Relaxed crystal structures

BaCaF4 (Cmc21), relaxed in r2SCAN+rVV10:
{"group": "Cmc2_1", "cell": {"a": 4.381, "b": 16.054, "c": 5.878}, "sites": [["Ba", "4a", 0, 0.1696, 0], ["Ca", "4a", 0, 0.4159, 0.0475], ["F", "4a", 0, 0.094, 0.5682], ["F", "4a", 0, 0.2978, 0.259], ["F", "4a", 0, 0.3218, 0.7689], ["F", "4a", 0, 0.4547, 0.4196]]}

RaCaF4 (Cmc21), relaxed in r2SCAN+rVV10:
{"group": "Cmc2_1", "cell": {"a": 4.431, "b": 15.901, "c": 6.129}, "sites": [["Ra", "4a", 0, 0.1626, 0], ["Ca", "4a", 0, 0.4157, 0.0476], ["F", "4a", 0, 0.0859, 0.5683], ["F", "4a", 0, 0.298, 0.2525], ["F", "4a", 0, 0.3258, 0.7714], ["F", "4a", 0, 0.4572, 0.4031]]}

SrCaF4 (Cmc21), relaxed in r2SCAN+rVV10:
{"group": "Cmc2_1", "cell": {"a": 4.175, "b": 16.496, "c": 5.412}, "sites": [["Sr", "4a", 0, 0.1806, 0], ["Ca", "4a", 0, 0.4184, -0.0024], ["F", "4a", 0, 0.0914, 0.3857], ["F", "4a", 0, 0.3047, 0.2343], ["F", "4a", 0, 0.3073, 0.7411], ["F", "4a", 0, 0.4496, 0.4119]]}

CaMgF4 (Cmc21), relaxed in r2SCAN+rVV10:
{"group": "Cmc2_1", "cell": {"a": 3.809, "b": 14.289, "c": 5.336}, "sites": [["Ca", "4a", 0, 0.1685, 0], ["Mg", "4a", 0, 0.4152, 0.0607], ["F", "4a", 0, 0.0943, 0.591], ["F", "4a", 0, 0.2944, 0.2622], ["F", "4a", 0, 0.335, 0.7647], ["F", "4a", 0, 0.4633, 0.4087]]}

SrZnF4 (Cmc21), relaxed in r2SCAN+rVV10:
{"group": "Cmc2_1", "cell": {"a": 4.015, "b": 14.429, "c": 5.574}, "sites": [["Sr", "4a", 0, 0.159, 0], ["Zn", "4a", 0, 0.4142, 0.0515], ["F", "4a", 0, 0.0849, 0.576], ["F", "4a", 0, 0.296, 0.2553], ["F", "4a", 0, 0.332, 0.768], ["F", "4a", 0, 0.4619, 0.4051]]}
